Relaxed structures from a DFT study of atomic H adsorbed on Ru(0001) precovered with 1.9 PhEt per nm²

They can include metastable forms and reference structures, such as a clean host or a free molecule. Learned potentials proposed many of the starting structures, and made any amorphous part.

A slab (C24H31Ru100), relaxed in rev-vdW-DF2 with the first 50 atoms held:
155
Lattice="13.5531 0 0 -6.7765 11.7373 0 0 0 25" pbc="T T F"
Ru 0 1.565 6
Ru 2.711 1.565 6
Ru 5.421 1.565 6
Ru 8.132 1.565 6
Ru 10.842 1.565 6
Ru -1.355 3.912 6
Ru 1.355 3.912 6
Ru 4.066 3.912 6
Ru 6.777 3.912 6
Ru 9.487 3.912 6
Ru -2.711 6.26 6
Ru 0 6.26 6
Ru 2.711 6.26 6
Ru 5.421 6.26 6
Ru 8.132 6.26 6
Ru -4.066 8.607 6
Ru -1.355 8.607 6
Ru 1.355 8.607 6
Ru 4.066 8.607 6
Ru 6.776 8.607 6
Ru -5.421 10.955 6
Ru -2.711 10.955 6
Ru 0 10.955 6
Ru 2.711 10.955 6
Ru 5.421 10.955 6
Ru 1.355 0.782 8.138
Ru 4.066 0.782 8.138
Ru 6.777 0.782 8.138
Ru 9.487 0.782 8.138
Ru 12.198 0.782 8.138
Ru 0 3.13 8.138
Ru 2.711 3.13 8.138
Ru 5.421 3.13 8.138
Ru 8.132 3.13 8.138
Ru 10.843 3.13 8.138
Ru -1.355 5.477 8.138
Ru 1.355 5.477 8.138
Ru 4.066 5.477 8.138
Ru 6.777 5.477 8.138
Ru 9.487 5.477 8.138
Ru -2.711 7.825 8.138
Ru 0 7.825 8.138
Ru 2.711 7.825 8.138
Ru 5.421 7.825 8.138
Ru 8.132 7.825 8.138
Ru -4.066 10.172 8.138
Ru -1.355 10.172 8.138
Ru 1.355 10.172 8.138
Ru 4.066 10.172 8.138
Ru 6.777 10.172 8.138
Ru 0.005 1.57 10.259
Ru 2.709 1.567 10.261
Ru 5.421 1.564 10.284
Ru 8.13 1.561 10.264
Ru 10.849 1.565 10.277
Ru -1.349 3.911 10.279
Ru 1.348 3.907 10.259
Ru 4.066 3.917 10.286
Ru 6.781 3.911 10.285
Ru 9.482 3.911 10.281
Ru -2.711 6.259 10.271
Ru 0.002 6.258 10.274
Ru 2.717 6.254 10.28
Ru 5.422 6.261 10.259
Ru 8.133 6.266 10.259
Ru -4.073 8.6 10.282
Ru -1.351 8.609 10.278
Ru 1.356 8.614 10.278
Ru 4.065 8.613 10.275
Ru 6.781 8.602 10.261
Ru -5.431 10.952 10.276
Ru -2.709 10.959 10.284
Ru 0.014 10.953 10.261
Ru 2.706 10.957 10.26
Ru 5.423 10.956 10.279
Ru 4.062 0.786 12.315
Ru 12.218 0.769 12.312
Ru 5.426 3.125 12.309
Ru 8.148 3.128 12.321
Ru 10.834 3.164 12.312
Ru -1.376 5.501 12.323
Ru 1.364 5.504 12.314
Ru 4.063 5.489 12.321
Ru 9.511 5.458 12.316
Ru -2.674 7.818 12.338
Ru 0.01 7.784 12.324
Ru 2.691 7.801 12.31
Ru -4.049 10.169 12.325
Ru -1.362 10.177 12.329
Ru 4.072 10.188 12.31
Ru 6.759 10.165 12.313
Ru 1.368 0.726 12.429
Ru 6.74 0.804 12.444
Ru 9.54 0.819 12.428
Ru 2.747 3.149 12.437
Ru 6.775 5.432 12.432
Ru 5.369 7.85 12.43
Ru -0.041 3.168 12.455
Ru 8.177 7.824 12.453
Ru 1.356 10.114 12.451
H -2.712 9.414 13.425
C 9.642 0.06 14.507
C 0.635 1.043 14.511
C 2.069 1.067 14.516
C 7.414 1.209 14.528
C 8.876 1.271 14.517
C -0.118 2.298 14.514
C 2.774 2.349 14.523
C 2.028 3.571 14.523
C 6.011 5.795 14.508
C 7.445 5.799 14.523
C 5.282 7.064 14.514
C 6.006 8.301 14.514
C 7.47 8.293 14.525
C 2.184 10.502 14.501
C -0.019 11.673 14.526
C 0.558 3.567 14.564
C 8.201 7.058 14.576
C 0.748 10.418 14.567
H 10.658 0.088 14.912
H 0.134 0.157 14.912
H 2.599 0.198 14.916
H 6.881 2.067 14.946
H 9.343 2.175 14.916
H -1.136 2.262 14.92
H 3.788 2.36 14.934
H 2.516 4.465 14.924
H 5.494 4.918 14.907
H 7.952 4.918 14.928
H 4.265 7.057 14.915
H 5.509 9.188 14.916
H 7.966 9.182 14.931
H 2.745 9.649 14.902
H -1.036 11.626 14.93
H -1.174 4.753 15.044
H 0.334 5.67 14.981
H -3.439 6.157 14.999
H -0.914 9.127 15.044
H -3.451 7.918 15.117
H 0.66 8.327 15.063
C -0.102 4.709 15.314
C -4.044 7.016 15.345
C 0.14 9.262 15.341
C 0.052 4.566 16.834
C 9.275 6.911 16.859
C 0.228 9.481 16.858
H 1.113 4.544 17.126
H 8.707 6.004 17.114
H -0.415 3.635 17.193
H 8.708 7.778 17.231
H 1.275 9.576 17.185
H -0.302 10.398 17.159
H -0.425 5.41 17.355
H -3.319 6.873 17.398
H -0.224 8.636 17.4

A slab (C24H31Ru100), relaxed in rev-vdW-DF2 with the first 50 atoms held:
155
Lattice="13.5531 0 0 -6.7765 11.7373 0 0 0 25" pbc="T T F"
Ru 0 1.565 6
Ru 2.711 1.565 6
Ru 5.421 1.565 6
Ru 8.132 1.565 6
Ru 10.842 1.565 6
Ru -1.355 3.912 6
Ru 1.355 3.912 6
Ru 4.066 3.912 6
Ru 6.777 3.912 6
Ru 9.487 3.912 6
Ru -2.711 6.26 6
Ru 0 6.26 6
Ru 2.711 6.26 6
Ru 5.421 6.26 6
Ru 8.132 6.26 6
Ru -4.066 8.607 6
Ru -1.355 8.607 6
Ru 1.355 8.607 6
Ru 4.066 8.607 6
Ru 6.776 8.607 6
Ru -5.421 10.955 6
Ru -2.711 10.955 6
Ru 0 10.955 6
Ru 2.711 10.955 6
Ru 5.421 10.955 6
Ru 1.355 0.782 8.138
Ru 4.066 0.782 8.138
Ru 6.777 0.782 8.138
Ru 9.487 0.782 8.138
Ru 12.198 0.782 8.138
Ru 0 3.13 8.138
Ru 2.711 3.13 8.138
Ru 5.421 3.13 8.138
Ru 8.132 3.13 8.138
Ru 10.843 3.13 8.138
Ru -1.355 5.477 8.138
Ru 1.355 5.477 8.138
Ru 4.066 5.477 8.138
Ru 6.777 5.477 8.138
Ru 9.487 5.477 8.138
Ru -2.711 7.825 8.138
Ru 0 7.825 8.138
Ru 2.711 7.825 8.138
Ru 5.421 7.825 8.138
Ru 8.132 7.825 8.138
Ru -4.066 10.172 8.138
Ru -1.355 10.172 8.138
Ru 1.355 10.172 8.138
Ru 4.066 10.172 8.138
Ru 6.777 10.172 8.138
Ru -1.355 3.911 10.246
Ru 0.001 10.957 10.241
Ru -0.011 1.575 10.271
Ru 2.706 1.567 10.275
Ru 5.417 1.566 10.272
Ru 8.13 1.562 10.27
Ru 10.848 1.569 10.29
Ru 1.345 3.913 10.273
Ru 4.066 3.917 10.281
Ru 6.771 3.915 10.269
Ru 9.479 3.919 10.276
Ru -2.72 6.26 10.272
Ru 0.001 6.252 10.289
Ru 2.713 6.26 10.287
Ru 5.425 6.261 10.265
Ru 8.122 6.263 10.275
Ru -4.064 8.604 10.267
Ru -1.352 8.605 10.261
Ru 1.347 8.612 10.28
Ru 4.062 8.608 10.264
Ru 6.773 8.603 10.26
Ru -5.423 10.949 10.283
Ru -2.708 10.956 10.274
Ru 2.703 10.961 10.281
Ru 5.425 10.954 10.286
Ru 12.204 0.732 12.347
Ru 1.369 0.753 12.336
Ru 4.042 0.822 12.349
Ru 9.5 0.777 12.345
Ru 2.757 3.13 12.325
Ru 5.411 3.135 12.317
Ru 8.119 3.124 12.309
Ru 4.041 5.46 12.322
Ru 9.471 5.488 12.318
Ru -2.707 7.844 12.307
Ru 0.005 7.817 12.337
Ru 2.707 7.8 12.315
Ru -4.057 10.162 12.333
Ru 4.09 10.185 12.31
Ru 6.77 10.19 12.324
Ru 6.771 0.815 12.384
Ru 0.052 3.097 12.424
Ru 10.815 3.118 12.371
Ru -1.36 5.51 12.367
Ru 1.395 5.502 12.355
Ru 5.376 7.848 12.448
Ru 8.182 7.849 12.435
Ru -1.363 10.155 12.357
Ru 1.403 10.153 12.422
Ru 6.77 5.419 12.472
H -4.095 11.713 13.44
C 0.033 4.595 14.409
C 0.072 9.519 14.442
C 1.445 11.562 14.442
C 5.748 0.006 14.501
C 7.028 0.646 14.531
C -1.143 2.433 14.451
C 11.126 3.107 14.515
C -2.444 4.545 14.498
C -1.225 5.308 14.509
C 7.519 5.797 14.539
C 5.367 7.056 14.533
C 8.252 7.065 14.522
C 6.076 8.3 14.523
C 7.536 8.306 14.517
C -1.145 10.302 14.497
C 0.105 3.154 14.562
C 6.083 5.775 14.579
C 1.382 10.122 14.564
H 9.177 0.295 14.729
H 12.429 1.368 14.734
H 0.945 5.159 14.677
H 0 8.455 14.724
H 4.872 0.59 14.806
H 10.194 5.046 14.826
H 7.117 1.651 14.95
H 2.219 2.983 14.908
H 4.351 7.05 14.939
H 9.269 7.07 14.926
H 2.49 8.327 14.918
H 5.58 9.187 14.923
H 8.037 9.196 14.905
H -2.039 9.852 14.937
H 10.283 2.578 14.969
H 4.347 4.569 15
H 8.031 4.928 14.965
H -1.231 6.307 14.953
H 3.456 9.815 14.971
H 1.326 1.467 15.073
H 5.875 3.691 15.083
C 1.275 2.548 15.299
C 5.396 4.655 15.339
C 2.484 9.378 15.275
C 1.188 2.774 16.814
C 2.341 9.416 16.802
C 5.438 4.882 16.857
H 1.176 3.849 17.053
H 4.946 5.829 17.128
H 1.392 8.957 17.12
H 0.27 2.328 17.227
H 6.475 4.927 17.223
H 2.354 10.453 17.172
H 2.049 2.321 17.328
H 3.164 8.871 17.287
H 4.921 4.068 17.388

A slab (C24H31Ru100), relaxed in rev-vdW-DF2 with the first 50 atoms held:
155
Lattice="13.5531 0 0 -6.7765 11.7373 0 0 0 25" pbc="T T F"
Ru 0 1.565 6
Ru 2.711 1.565 6
Ru 5.421 1.565 6
Ru 8.132 1.565 6
Ru 10.842 1.565 6
Ru -1.355 3.912 6
Ru 1.355 3.912 6
Ru 4.066 3.912 6
Ru 6.777 3.912 6
Ru 9.487 3.912 6
Ru -2.711 6.26 6
Ru 0 6.26 6
Ru 2.711 6.26 6
Ru 5.421 6.26 6
Ru 8.132 6.26 6
Ru -4.066 8.607 6
Ru -1.355 8.607 6
Ru 1.355 8.607 6
Ru 4.066 8.607 6
Ru 6.776 8.607 6
Ru -5.421 10.955 6
Ru -2.711 10.955 6
Ru 0 10.955 6
Ru 2.711 10.955 6
Ru 5.421 10.955 6
Ru 1.355 0.782 8.138
Ru 4.066 0.782 8.138
Ru 6.777 0.782 8.138
Ru 9.487 0.782 8.138
Ru 12.198 0.782 8.138
Ru 0 3.13 8.138
Ru 2.711 3.13 8.138
Ru 5.421 3.13 8.138
Ru 8.132 3.13 8.138
Ru 10.843 3.13 8.138
Ru -1.355 5.477 8.138
Ru 1.355 5.477 8.138
Ru 4.066 5.477 8.138
Ru 6.777 5.477 8.138
Ru 9.487 5.477 8.138
Ru -2.711 7.825 8.138
Ru 0 7.825 8.138
Ru 2.711 7.825 8.138
Ru 5.421 7.825 8.138
Ru 8.132 7.825 8.138
Ru -4.066 10.172 8.138
Ru -1.355 10.172 8.138
Ru 1.355 10.172 8.138
Ru 4.066 10.172 8.138
Ru 6.777 10.172 8.138
Ru 8.131 1.567 10.24
Ru 2.708 6.257 10.247
Ru 0.004 1.561 10.282
Ru 2.71 1.56 10.285
Ru 5.428 1.569 10.283
Ru 10.836 1.568 10.276
Ru -1.354 3.911 10.276
Ru 1.367 3.92 10.271
Ru 4.062 3.916 10.287
Ru 6.779 3.91 10.27
Ru 9.488 3.906 10.278
Ru -2.712 6.261 10.282
Ru 0.01 6.258 10.274
Ru 5.428 6.268 10.279
Ru 8.135 6.261 10.272
Ru -4.066 8.612 10.264
Ru -1.357 8.605 10.283
Ru 1.358 8.599 10.288
Ru 4.078 8.606 10.276
Ru 6.786 8.611 10.278
Ru 2.709 10.949 10.261
Ru 5.419 10.95 10.265
Ru -5.416 10.95 10.256
Ru -2.708 10.953 10.264
Ru 0.009 10.951 10.277
Ru 1.363 0.798 12.322
Ru 4.053 0.799 12.313
Ru 12.197 0.772 12.33
Ru -0.007 3.101 12.336
Ru 2.718 3.072 12.345
Ru 5.41 3.127 12.347
Ru -1.399 5.481 12.329
Ru 6.791 5.479 12.311
Ru 9.507 5.487 12.32
Ru -2.683 7.797 12.319
Ru 5.439 7.837 12.325
Ru -1.344 10.154 12.312
Ru 1.354 10.16 12.332
Ru 4.065 10.198 12.308
Ru 6.749 0.759 12.38
Ru 9.499 0.766 12.362
Ru 8.134 3.175 12.416
Ru 10.867 3.164 12.359
Ru 1.309 5.444 12.421
Ru 4.092 5.464 12.369
Ru -0.035 7.85 12.351
Ru 2.721 7.857 12.37
Ru 6.731 10.201 12.439
Ru 8.135 7.781 12.455
Ru -3.996 10.187 12.459
H -1.313 2.319 13.438
C 6.798 2.383 14.422
C 1.332 6.963 14.41
C 8.035 0.235 14.488
C 6.784 0.938 14.526
C 9.292 0.945 14.505
C 9.258 2.394 14.474
C 2.52 4.807 14.451
C 3.801 5.487 14.513
C 3.809 6.926 14.499
C 2.586 7.681 14.515
C -4.702 8.193 14.533
C 7.419 8.188 14.537
C 6.689 9.457 14.532
C -6.14 10.693 14.51
C -4.678 10.686 14.525
C 8.028 3.139 14.562
C 1.267 5.521 14.559
C -3.946 9.452 14.573
H 5.863 2.901 14.7
H 2.507 3.743 14.736
H 0.418 7.523 14.68
H 10.176 2.922 14.77
H 4.722 7.432 14.825
H 1.258 10.915 14.782
H 5.901 0.45 14.944
H 10.166 0.457 14.943
H 7.149 5.065 14.884
H -0.843 5.347 14.924
H -4.189 7.315 14.937
H 2.587 8.685 14.946
H 5.678 9.466 14.949
H -6.637 11.589 14.89
H -4.187 11.579 14.924
H 4.642 4.965 14.978
H 8.916 5.036 14.995
H 6.917 7.316 14.963
H -2.046 8.532 15
H 0.054 3.83 15.072
H -2.025 10.296 15.054
C 8.005 4.47 15.272
C 0.105 4.909 15.303
C -2.63 9.413 15.327
C 7.906 4.334 16.797
C 0.208 5.126 16.819
C -2.843 9.364 16.846
H 6.991 3.796 17.088
H 0.221 6.199 17.065
H -3.428 8.477 17.134
H 8.766 3.776 17.196
H 1.131 4.678 17.219
H -3.387 10.254 17.198
H -0.647 4.668 17.338
H 7.888 5.323 17.279
H -1.879 9.32 17.376

A slab (C24H31Ru100), relaxed in rev-vdW-DF2 with the first 50 atoms held:
155
Lattice="13.5531 0 0 -6.7765 11.7373 0 0 0 25" pbc="T T F"
Ru 0 1.565 6
Ru 2.711 1.565 6
Ru 5.421 1.565 6
Ru 8.132 1.565 6
Ru 10.842 1.565 6
Ru -1.355 3.912 6
Ru 1.355 3.912 6
Ru 4.066 3.912 6
Ru 6.777 3.912 6
Ru 9.487 3.912 6
Ru -2.711 6.26 6
Ru 0 6.26 6
Ru 2.711 6.26 6
Ru 5.421 6.26 6
Ru 8.132 6.26 6
Ru -4.066 8.607 6
Ru -1.355 8.607 6
Ru 1.355 8.607 6
Ru 4.066 8.607 6
Ru 6.776 8.607 6
Ru -5.421 10.955 6
Ru -2.711 10.955 6
Ru 0 10.955 6
Ru 2.711 10.955 6
Ru 5.421 10.955 6
Ru 1.355 0.782 8.138
Ru 4.066 0.782 8.138
Ru 6.777 0.782 8.138
Ru 9.487 0.782 8.138
Ru 12.198 0.782 8.138
Ru 0 3.13 8.138
Ru 2.711 3.13 8.138
Ru 5.421 3.13 8.138
Ru 8.132 3.13 8.138
Ru 10.843 3.13 8.138
Ru -1.355 5.477 8.138
Ru 1.355 5.477 8.138
Ru 4.066 5.477 8.138
Ru 6.777 5.477 8.138
Ru 9.487 5.477 8.138
Ru -2.711 7.825 8.138
Ru 0 7.825 8.138
Ru 2.711 7.825 8.138
Ru 5.421 7.825 8.138
Ru 8.132 7.825 8.138
Ru -4.066 10.172 8.138
Ru -1.355 10.172 8.138
Ru 1.355 10.172 8.138
Ru 4.066 10.172 8.138
Ru 6.777 10.172 8.138
Ru 2.71 1.568 10.245
Ru -2.715 6.261 10.243
Ru 2.717 10.955 10.248
Ru 0.006 1.563 10.292
Ru 5.414 1.569 10.285
Ru 8.127 1.565 10.274
Ru 10.844 1.555 10.291
Ru -1.36 3.912 10.287
Ru 1.357 3.904 10.26
Ru 4.064 3.905 10.275
Ru 6.778 3.914 10.274
Ru 9.489 3.914 10.267
Ru -0.004 6.263 10.274
Ru 2.713 6.259 10.281
Ru 5.42 6.26 10.287
Ru 8.138 6.259 10.275
Ru -4.061 8.599 10.288
Ru -1.35 8.611 10.259
Ru 1.364 8.611 10.285
Ru 4.068 8.616 10.277
Ru 6.773 8.605 10.278
Ru -2.712 10.948 10.263
Ru -5.409 10.95 10.276
Ru -0.001 10.959 10.261
Ru 5.419 10.953 10.271
Ru 6.772 0.791 12.326
Ru 12.201 0.794 12.338
Ru -0.007 3.131 12.335
Ru 8.093 3.13 12.318
Ru 10.863 3.113 12.337
Ru 1.365 5.492 12.327
Ru 4.091 5.511 12.333
Ru 6.734 5.465 12.327
Ru -0.003 7.844 12.339
Ru 5.45 7.79 12.335
Ru 8.099 7.836 12.349
Ru 6.803 10.13 12.319
Ru -4.058 10.154 12.33
Ru -1.348 10.175 12.31
Ru 1.343 0.763 12.373
Ru 4.093 0.762 12.365
Ru 9.478 0.812 12.383
Ru 5.468 3.146 12.352
Ru 2.707 3.187 12.43
Ru 9.438 5.447 12.433
Ru -1.344 5.465 12.355
Ru 2.731 7.789 12.359
Ru -2.697 7.857 12.387
Ru 1.333 10.171 12.359
Ru 4.132 10.159 12.469
H 1.341 7.003 13.422
C 4.007 2.366 14.415
C 1.551 2.497 14.45
C 10.738 4.8 14.433
C 9.396 6.861 14.437
C 2.735 9.488 14.44
C 2.669 0.278 14.49
C 9.722 0.605 14.524
C 3.959 0.92 14.504
C 1.456 1.048 14.512
C -1.584 5.564 14.498
C -1.681 7.005 14.511
C -2.951 7.665 14.531
C 1.525 10.282 14.497
C 4.134 11.498 14.479
C 1.655 11.72 14.491
C 2.818 3.183 14.566
C 9.437 5.42 14.57
C 4.051 10.063 14.622
H 4.965 2.847 14.683
H 10.808 3.734 14.71
H 8.448 7.352 14.714
H 2.641 8.43 14.727
H 6.919 10.081 14.698
H 11.853 0.246 14.771
H 7.562 0.581 14.794
H 0.654 3.06 14.752
H -0.798 7.572 14.827
H -4.164 10.964 14.8
H 4.809 0.391 14.944
H 5.153 8.25 14.938
H 0.627 9.839 14.935
H 0.564 0.614 14.965
H 9.818 1.601 14.963
H 8.286 3.648 14.962
H -0.704 5.1 14.952
H 3.786 5.063 14.95
H 7.359 5.148 15.025
H -3.024 8.668 14.958
H 2.026 5.107 15.083
C 2.911 4.488 15.319
C 8.333 4.702 15.309
C 5.041 9.239 15.43
C 6.411 9.852 15.661
H 7.063 9.148 16.2
H 6.355 10.779 16.253
H 4.573 9.036 16.415
C 3.027 4.275 16.834
C 8.519 4.753 16.831
H 3.929 3.694 17.084
H 9.467 4.279 17.13
H 2.156 3.726 17.224
H 8.536 5.794 17.189
H 7.699 4.229 17.344
H 3.088 5.239 17.362
